VFe4AlPb2 (R-3m)

This crystal was built from VFe4AlSi2 (R-3m; itself a constructed crystal) by replacing Si by Pb.

Method
Our DFT code relaxed the cell in r2SCAN, with our DFT code's soft PAW datasets, plane waves to 500 eV, Gaussian smearing of 0.1 eV. That geometry also served for the hybrid HSE06 (VASP). A copy was also relaxed with PBEsol (our DFT code) and the machine-learned potential PET-OMat-S.

Computing times, on virtual CPUs of a shared AMD EPYC server
Method | k-points | One run
r2SCAN (our DFT code) | 11×11×11 | 1.9 min on 1 CPU
PBEsol (our DFT code) | 11×11×11 | 98 s on 1 CPU
r2SCAN (our DFT code, second run) | 11×11×11 | 3 min on 4 CPUs
HSE06 (VASP) | 4×4×4 | not given
PET-OMat-S | n/a | under 1 s on 1 CPU
One run is the wall time to compute the 8-atom cell from scratch, at fixed geometry with those k-points, plus any analysis of its bands, orbitals and charges, which differs between methods. Semilocal runs correct the energies, forces and stresses of HSE06 (VASP) for a coarse k-mesh, and a single run's time leaves them out.

The properties listed below are for a state with no moment on Fe. Spin-orbit coupling is left out of the properties listed below, though the crystal holds Pb. The HSE06 k-mesh is coarse, which can put its gap about 0.05 eV off. The density of states is a broadened average over interpolated bands, and can be 20% or more from the value at the Fermi level itself.

Properties
Property | r2SCAN | HSE06 | PBEsol | PET-OMat-S
Band gap (eV) | 0.10 | 0.85 | 0.00 | n/a
Formation energy (eV/atom) | 0.591 | n/a | 0.299 | 0.371
Volume per atom (Å³) | 13.68 | n/a | 13.53 | 14.16
Bulk modulus (GPa) | n/a | n/a | 188 | 132
Density of states at E_F (states/eV per atom) | n/a | n/a | 0.70 | n/a
Shear modulus (GPa) | n/a | n/a | 70 | 40

The r2SCAN gap is so narrow that the bands may be crossed or inverted.

Stability
At 0 K, r2SCAN finds no imaginary vibration at the zone centre. In r2SCAN it is unstable against its elements.

Structure
data_VFe4AlPb2
_symmetry_space_group_name_H-M 'R-3m'
_symmetry_Int_Tables_number 166
_cell_length_a 4.248
_cell_length_b 4.248
_cell_length_c 21.012
_cell_angle_alpha 90
_cell_angle_beta 90
_cell_angle_gamma 120
loop_
_atom_site_label
_atom_site_fract_x
_atom_site_fract_y
_atom_site_fract_z
Al1 0 0 0.5
Pb1 0 0 0.2499
V1 0 0 0
Fe1 0 0 0.124
Fe2 0 0 0.3729